Relaxed structures from a DFT study of CH3N(C)CH3 adsorbed on Al/Co-terminated CoAl(110)

They can include metastable forms and reference structures, such as a clean host or a free molecule. Learned potentials proposed many of the starting structures, and made any amorphous part.

A slab (Al32C3Co32H6N), relaxed in rev-vdW-DF2 with the first 32 atoms held:
74
Lattice="9.8332 0 0 -3.2777 9.2708 0 0 0 22.5" pbc="T T F"
Al 0 0 6
Co 2.458 0 6
Al 4.917 0 6
Co 7.375 0 6
Co -0.819 2.318 6
Al 1.639 2.318 6
Co 4.097 2.318 6
Al 6.555 2.318 6
Al -1.639 4.635 6
Co 0.819 4.635 6
Al 3.278 4.635 6
Co 5.736 4.635 6
Co -2.458 6.953 6
Al 0 6.953 6
Co 2.458 6.953 6
Al 4.917 6.953 6
Co 0.819 1.159 8.007
Al 3.278 1.159 8.007
Co 5.736 1.159 8.007
Al 8.194 1.159 8.007
Al 0 3.477 8.007
Co 2.458 3.477 8.007
Al 4.917 3.477 8.007
Co 7.375 3.477 8.007
Co -0.819 5.794 8.007
Al 1.639 5.794 8.007
Co 4.097 5.794 8.007
Al 6.555 5.794 8.007
Al -1.639 8.112 8.007
Co 0.819 8.112 8.007
Al 3.278 8.112 8.007
Co 5.736 8.112 8.007
Al 0 0 10.008
Al 4.917 0 10.021
Co 7.372 0.007 10.002
Al 1.648 2.311 10.022
Co 4.106 2.317 10.002
Al 6.554 2.315 10.026
Co 9.008 2.324 10.004
Al -1.638 4.635 9.995
Co 0.811 4.639 10.005
Al 3.278 4.635 10.008
Co 5.745 4.631 10.004
Co -2.451 6.946 10.004
Al 0.002 6.956 10.026
Co 2.45 6.954 10.002
Al 4.907 6.96 10.022
Co -0.816 9.263 10.002
Co 0.816 1.123 11.939
Co 2.491 3.492 11.939
Co 4.065 5.778 11.939
Co 5.741 8.148 11.939
Co 5.737 1.159 11.954
Co 7.445 3.576 12.018
Co -0.89 5.694 12.019
Co 0.82 8.111 11.954
Al 3.269 1.165 12.137
Al 8.193 1.191 12.145
Al 0.083 3.418 12.117
Al 4.948 3.485 12.144
Al 1.608 5.785 12.145
Al 6.473 5.852 12.112
Al -1.636 8.08 12.144
Al 3.287 8.105 12.138
C 8.189 4.639 13.351
N 8.183 4.642 14.684
H 7.033 2.898 14.79
H -0.395 6.312 14.792
C 7.432 3.661 15.468
C -0.978 5.677 15.469
H 6.6 4.157 15.996
H -1.724 6.293 16
H 8.096 3.194 16.213
H -0.313 5.208 16.212

A slab (Al32C3Co32H6N), relaxed in rev-vdW-DF2 with the first 32 atoms held:
74
Lattice="9.8332 0 0 -3.2777 9.2708 0 0 0 22.5" pbc="T T F"
Al 0 0 6
Co 2.458 0 6
Al 4.917 0 6
Co 7.375 0 6
Co -0.819 2.318 6
Al 1.639 2.318 6
Co 4.097 2.318 6
Al 6.555 2.318 6
Al -1.639 4.635 6
Co 0.819 4.635 6
Al 3.278 4.635 6
Co 5.736 4.635 6
Co -2.458 6.953 6
Al 0 6.953 6
Co 2.458 6.953 6
Al 4.917 6.953 6
Co 0.819 1.159 8.007
Al 3.278 1.159 8.007
Co 5.736 1.159 8.007
Al 8.194 1.159 8.007
Al 0 3.477 8.007
Co 2.458 3.477 8.007
Al 4.917 3.477 8.007
Co 7.375 3.477 8.007
Co -0.819 5.794 8.007
Al 1.639 5.794 8.007
Co 4.097 5.794 8.007
Al 6.555 5.794 8.007
Al -1.639 8.112 8.007
Co 0.819 8.112 8.007
Al 3.278 8.112 8.007
Co 5.736 8.112 8.007
Co 2.452 0.007 10.004
Co 7.383 -0.001 10.002
Co -0.811 2.314 10.004
Al 1.639 2.318 9.995
Co 4.089 2.322 10.004
Al 6.555 2.318 10.008
Co 0.826 4.629 10.004
Al 3.28 4.638 10.026
Co 5.728 4.636 10.002
Al 8.185 4.642 10.022
Co 2.462 6.946 10.002
Co -2.462 6.961 10.002
Al 0 6.953 10.008
Al 4.916 6.953 10.021
Al 1.648 9.264 10.022
Al 6.553 9.268 10.026
Co 5.769 1.175 11.939
Co 7.342 3.461 11.939
Co -0.815 5.831 11.939
Co 0.815 8.076 11.939
Co 0.889 1.259 12.018
Co 2.388 3.377 12.018
Co 4.097 5.794 11.954
Co 5.736 8.113 11.954
Al 3.36 1.101 12.114
Al 8.225 1.168 12.144
Al -0.083 3.535 12.114
Al 4.885 3.468 12.145
Al 1.641 5.762 12.144
Al 6.564 5.788 12.138
Al -1.641 8.145 12.145
Al 3.268 8.118 12.138
C 1.637 2.319 13.351
N 1.637 2.319 14.684
H 0.43 0.614 14.786
H 2.84 4.027 14.786
C 0.92 1.316 15.47
C 2.348 3.326 15.47
H 1.627 0.773 16.119
H 0.164 1.808 16.105
H 3.102 2.839 16.111
H 1.636 3.871 16.113

A slab (Al32C3Co32H6N), relaxed in rev-vdW-DF2 with the first 32 atoms held:
74
Lattice="9.8332 0 0 -3.2777 9.2708 0 0 0 22.5" pbc="T T F"
Al 0 0 6
Co 2.458 0 6
Al 4.917 0 6
Co 7.375 0 6
Co -0.819 2.318 6
Al 1.639 2.318 6
Co 4.097 2.318 6
Al 6.555 2.318 6
Al -1.639 4.635 6
Co 0.819 4.635 6
Al 3.278 4.635 6
Co 5.736 4.635 6
Co -2.458 6.953 6
Al 0 6.953 6
Co 2.458 6.953 6
Al 4.917 6.953 6
Co 0.819 1.159 8.007
Al 3.278 1.159 8.007
Co 5.736 1.159 8.007
Al 8.194 1.159 8.007
Al 0 3.477 8.007
Co 2.458 3.477 8.007
Al 4.917 3.477 8.007
Co 7.375 3.477 8.007
Co -0.819 5.794 8.007
Al 1.639 5.794 8.007
Co 4.097 5.794 8.007
Al 6.555 5.794 8.007
Al -1.639 8.112 8.007
Co 0.819 8.112 8.007
Al 3.278 8.112 8.007
Co 5.736 8.112 8.007
Al 0 0 9.995
Co 2.45 0.004 10.004
Al 4.917 0 10.008
Co -0.813 2.311 10.005
Al 1.641 2.321 10.026
Co 4.089 2.318 10.002
Al 6.546 2.324 10.022
Al -1.639 4.635 10.008
Co 0.823 4.628 10.002
Al 3.278 4.636 10.021
Co 5.733 4.643 10.002
Al 0.009 6.947 10.022
Co 2.466 6.952 10.002
Al 4.915 6.95 10.026
Co 7.368 6.96 10.004
Co 4.106 9.267 10.005
Co 5.704 1.143 11.939
Co 7.379 3.513 11.939
Co -0.823 5.758 11.939
Co 0.852 8.128 11.939
Co 0.749 1.059 12.018
Co 2.458 3.476 11.954
Co 4.097 5.795 11.954
Co 5.807 8.211 12.018
Al 3.247 1.15 12.144
Al 8.112 1.217 12.116
Al 0.002 3.444 12.145
Al 4.926 3.47 12.138
Al 1.63 5.801 12.138
Al 6.554 5.826 12.144
Al -1.556 8.053 12.113
Al 3.309 8.121 12.145
C -3.274 9.268 13.351
N -3.266 9.263 14.684
H 1.205 1.706 14.787
H 5.346 7.567 14.787
C 0.74 0.987 15.47
C 5.872 8.243 15.47
H 1.518 0.491 16.074
H 0.045 1.509 16.148
H 6.599 7.672 16.071
H 5.151 8.723 16.151
